Relaxed structures from a DFT study of Mo on Pt's site in Pt (Fm-3m)

They can include metastable forms and reference structures, such as a clean host or a free molecule. Learned potentials proposed many of the starting structures, and made any amorphous part.

A periodic cell (MoPt107), relaxed in PBEsol:
108
Lattice="0 0 11.7532 11.7532 0 0 0 11.7532 0" pbc="T T T"
Pt 5.901 0.003 1.929
Pt 9.765 0.003 1.928
Pt 7.833 1.934 1.928
Pt 11.745 1.957 1.95
Pt 5.879 7.847 1.95
Pt 7.833 9.825 1.928
Pt 11.745 9.802 1.95
Pt 1.956 0.003 1.96
Pt 3.921 1.957 1.95
Pt 1.957 3.92 1.953
Pt 5.879 3.914 1.95
Pt 9.787 3.915 1.951
Pt 3.917 5.88 1.953
Pt 7.832 5.88 1.96
Pt 11.75 5.88 1.953
Pt 1.957 7.84 1.953
Pt 9.787 7.845 1.95
Pt 3.921 9.803 1.951
Pt 3.92 0.003 3.91
Pt 7.835 0.003 3.928
Pt 11.747 0.003 3.91
Pt 1.956 1.96 3.913
Pt 5.88 1.957 3.908
Pt 9.788 1.958 3.908
Pt 3.918 3.918 3.912
Pt 7.833 3.917 3.909
Pt 11.749 3.919 3.911
Pt 1.957 5.88 3.913
Pt 5.876 5.88 3.913
Pt 9.79 5.88 3.913
Pt 3.918 7.841 3.912
Pt 7.834 7.843 3.909
Pt 11.749 7.841 3.912
Pt 1.957 9.799 3.914
Pt 5.88 9.802 3.908
Pt 9.788 9.802 3.907
Pt 1.956 0.003 5.873
Pt 5.871 0.003 5.872
Pt 9.797 0.003 5.873
Pt 3.917 1.96 5.873
Pt 7.834 1.967 5.872
Pt 11.75 1.961 5.873
Pt 1.957 3.92 5.873
Pt 5.876 3.92 5.872
Pt 9.79 3.921 5.873
Pt 3.917 5.88 5.873
Pt 7.833 5.88 5.873
Pt 11.75 5.88 5.873
Pt 1.957 7.84 5.873
Pt 5.876 7.84 5.873
Pt 9.791 7.839 5.873
Pt 3.917 9.8 5.873
Pt 7.834 9.793 5.873
Pt 11.75 9.799 5.873
Pt 3.92 0.004 7.836
Pt 7.833 0.004 7.817
Pt 11.746 0.003 7.836
Pt 1.956 1.96 7.833
Pt 5.88 1.958 7.838
Pt 9.787 1.958 7.838
Pt 3.918 3.919 7.834
Pt 7.833 3.917 7.836
Pt 11.749 3.919 7.834
Pt 1.957 5.88 7.834
Pt 5.876 5.88 7.833
Pt 9.79 5.88 7.833
Pt 3.918 7.841 7.835
Pt 7.833 7.843 7.836
Pt 11.749 7.84 7.835
Pt 1.956 9.799 7.833
Pt 5.879 9.803 7.838
Pt 9.787 9.802 7.838
Pt 1.956 0.003 9.786
Pt 5.901 0.004 9.817
Pt 9.764 0.003 9.818
Pt 7.833 1.935 9.819
Pt 3.921 1.958 9.795
Pt 11.744 1.957 9.795
Pt 1.957 3.92 9.793
Pt 5.879 3.915 9.796
Pt 9.787 3.915 9.796
Pt 3.917 5.88 9.793
Pt 7.833 5.88 9.787
Pt 11.75 5.879 9.793
Pt 1.957 7.84 9.793
Pt 5.879 7.847 9.795
Pt 9.787 7.844 9.796
Pt 3.921 9.804 9.795
Pt 7.833 9.826 9.817
Pt 11.744 9.801 9.795
Pt 0.012 0.002 11.749
Pt 3.901 0.004 11.75
Mo 7.834 0.002 11.749
Pt 5.901 1.935 11.75
Pt 9.764 1.935 11.75
Pt 1.956 1.966 11.749
Pt 3.92 3.917 11.75
Pt 11.747 3.917 11.75
Pt 1.957 5.88 11.75
Pt 5.87 5.88 11.75
Pt 3.92 7.844 11.749
Pt 7.832 7.826 11.749
Pt 11.747 7.843 11.75
Pt 1.957 9.793 11.749
Pt 5.9 9.826 11.749
Pt 9.765 9.824 11.749
Pt 7.833 3.936 11.75
Pt 9.796 5.88 11.75

A periodic cell (MoPt107, net moment 20.2 μB), relaxed in r2SCAN:
108
Lattice="0 0 11.821 11.821 0 0 0 11.821 0" pbc="T T T"
Pt 0.024 0 0
Pt 3.917 0 0
Mo 7.881 0 0
Pt 5.943 1.938 0
Pt 9.818 1.938 0
Pt 1.97 1.979 0
Pt 3.943 3.938 0
Pt 11.818 3.938 0
Pt 7.881 3.964 0
Pt 1.97 5.91 0
Pt 5.902 5.91 0
Pt 9.859 5.91 0
Pt 3.943 7.883 0
Pt 7.881 7.857 0
Pt 11.818 7.883 0
Pt 1.97 9.842 0
Pt 5.943 9.883 0
Pt 9.818 9.883 0
Pt 5.943 0 1.938
Pt 9.818 0 1.938
Pt 7.881 1.938 1.938
Pt 7.881 9.883 1.938
Pt 1.97 0 1.979
Pt 3.949 1.963 1.963
Pt 11.812 1.963 1.963
Pt 1.97 3.939 1.969
Pt 5.918 3.931 1.963
Pt 9.844 3.931 1.963
Pt 3.942 5.91 1.969
Pt 7.881 5.91 1.979
Pt 11.82 5.91 1.969
Pt 1.97 7.882 1.969
Pt 5.918 7.89 1.963
Pt 9.844 7.89 1.963
Pt 3.949 9.858 1.963
Pt 11.812 9.858 1.963
Pt 3.943 0 3.938
Pt 11.818 0 3.938
Pt 1.97 1.969 3.939
Pt 5.918 1.963 3.931
Pt 9.844 1.963 3.931
Pt 3.945 3.935 3.935
Pt 7.881 3.938 3.938
Pt 11.816 3.935 3.935
Pt 1.97 5.91 3.939
Pt 5.911 5.91 3.939
Pt 9.85 5.91 3.939
Pt 3.945 7.886 3.935
Pt 7.881 7.883 3.938
Pt 11.816 7.886 3.935
Pt 1.97 9.852 3.939
Pt 5.918 9.858 3.931
Pt 9.844 9.858 3.931
Pt 7.881 0 3.964
Pt 1.97 0 5.91
Pt 5.902 0 5.91
Pt 9.859 0 5.91
Pt 3.942 1.969 5.91
Pt 7.881 1.979 5.91
Pt 11.82 1.969 5.91
Pt 1.97 3.939 5.91
Pt 5.911 3.939 5.91
Pt 9.85 3.939 5.91
Pt 3.942 5.91 5.91
Pt 7.881 5.91 5.91
Pt 11.819 5.91 5.91
Pt 1.97 7.882 5.91
Pt 5.911 7.882 5.91
Pt 9.85 7.882 5.91
Pt 7.881 9.842 5.91
Pt 3.942 9.852 5.91
Pt 11.82 9.852 5.91
Pt 3.943 0 7.883
Pt 7.881 0 7.857
Pt 11.818 0 7.883
Pt 1.97 1.969 7.882
Pt 5.918 1.963 7.89
Pt 9.844 1.963 7.89
Pt 3.945 3.935 7.886
Pt 7.881 3.938 7.883
Pt 11.816 3.935 7.886
Pt 1.97 5.91 7.882
Pt 5.911 5.91 7.882
Pt 9.85 5.91 7.882
Pt 3.945 7.886 7.886
Pt 7.881 7.883 7.883
Pt 11.816 7.886 7.886
Pt 1.97 9.852 7.882
Pt 5.918 9.858 7.89
Pt 9.844 9.858 7.89
Pt 1.97 0 9.842
Pt 7.881 5.91 9.842
Pt 5.943 0 9.883
Pt 9.818 0 9.883
Pt 7.881 1.938 9.883
Pt 3.949 1.963 9.858
Pt 11.812 1.963 9.858
Pt 1.97 3.939 9.852
Pt 5.918 3.931 9.858
Pt 9.844 3.931 9.858
Pt 3.942 5.91 9.852
Pt 11.82 5.91 9.852
Pt 1.97 7.882 9.852
Pt 5.918 7.89 9.858
Pt 9.844 7.89 9.858
Pt 3.949 9.858 9.858
Pt 7.881 9.883 9.883
Pt 11.812 9.858 9.858
